Relaxed surfaces of CoGe (P213)

Miller indices refer to the conventional cell with roughly a = 4.6 Å. A slab's termination, or an adsorbate's site, needn't be the most stable one. Unless it was free, the lattice is the bulk crystal's, which may come from another functional.

A (110) slab with C added as an adsorbate (CCo24Ge24), relaxed in RPBE with the first 24 atoms held:
49
Lattice="6.6081 0 0 0 9.3453 0 0 0 23.4602" pbc="T T F"
Ge 3.534 2.829 5.758
Ge 3.534 7.502 5.758
Ge 6.133 1.789 6.287
Ge 6.133 6.462 6.287
Co 4.077 0.544 6.482
Co 4.077 5.217 6.482
Co 6.488 4.059 7.159
Co 6.488 8.732 7.159
Co 1.711 1.901 7.254
Co 1.711 6.574 7.254
Ge 2.178 4.29 7.712
Ge 2.178 8.963 7.712
Co 4.199 2.877 8.097
Co 4.199 7.549 8.097
Ge 4.945 0.425 8.642
Ge 4.945 5.098 8.642
Ge 0.008 2.733 9.069
Ge 0.008 7.406 9.069
Ge 2.683 1.926 9.624
Ge 2.683 6.599 9.624
Co 0.765 0.511 9.655
Co 0.765 5.183 9.655
Co 3.311 4.151 10.375
Co 3.311 8.824 10.375
Co 4.941 1.814 10.599
Co 4.956 6.481 10.588
Co 0.894 2.823 11.334
Ge 5.571 4.217 11.333
Co 0.881 7.55 11.294
Ge 5.566 8.97 11.33
Ge 1.647 0.404 11.899
Ge 1.657 5.047 11.886
Ge 3.326 2.741 12.322
Ge 3.276 7.432 12.284
Co 4.039 5.225 12.816
Co 4.196 0.523 13.097
Ge 6.056 6.559 13.055
Ge 6.122 1.988 13.377
Co 6.569 4.264 13.726
Co 6.497 8.816 13.737
Co 1.837 1.635 13.844
Co 1.713 6.46 13.763
Co 4.231 7.535 14.411
Co 4.138 3.092 14.453
Ge 2.138 4.283 14.692
C 4.993 9.15 14.706
Ge 2.027 8.675 14.786
Ge 4.814 5.256 15.194
Ge 3.753 1.126 15.677

A (110) slab with CH3 added as an adsorbate (CCo24Ge24H3), relaxed in RPBE with the first 24 atoms held:
52
Lattice="6.6081 0 0 0 9.3453 0 0 0 23.4602" pbc="T T F"
Ge 3.534 2.829 5.758
Ge 3.534 7.502 5.758
Ge 6.133 1.789 6.287
Ge 6.133 6.462 6.287
Co 4.077 0.544 6.482
Co 4.077 5.217 6.482
Co 6.488 4.059 7.159
Co 6.488 8.732 7.159
Co 1.711 1.901 7.254
Co 1.711 6.574 7.254
Ge 2.178 4.29 7.712
Ge 2.178 8.963 7.712
Co 4.199 2.877 8.097
Co 4.199 7.549 8.097
Ge 4.945 0.425 8.642
Ge 4.945 5.098 8.642
Ge 0.008 2.733 9.069
Ge 0.008 7.406 9.069
Ge 2.683 1.926 9.624
Ge 2.683 6.599 9.624
Co 0.765 0.511 9.655
Co 0.765 5.183 9.655
Co 3.311 4.151 10.375
Co 3.311 8.824 10.375
Co 4.952 1.809 10.578
Co 4.951 6.478 10.594
Co 0.87 2.854 11.308
Co 0.889 7.502 11.312
Ge 5.575 8.913 11.331
Ge 5.556 4.281 11.364
Ge 1.649 0.379 11.879
Ge 1.638 5.069 11.892
Ge 3.301 2.761 12.292
Ge 3.314 7.405 12.29
Co 4.052 0.553 12.838
Co 4.112 5.236 13.035
Ge 6.077 1.909 13.176
Ge 6.089 6.618 13.307
Co 0.023 4.167 13.682
Co 6.546 8.896 13.709
Co 1.757 1.727 13.765
Co 1.798 6.395 13.809
Co 4.139 7.645 14.414
Co 4.165 2.743 14.457
Ge 2.196 4.119 14.663
Ge 2.105 8.824 14.669
Ge 4.743 0.497 15.193
Ge 4.983 4.754 15.26
C 5.036 5.644 17.048
H 5.74 6.483 17.028
H 4.035 5.995 17.324
H 5.376 4.887 17.768
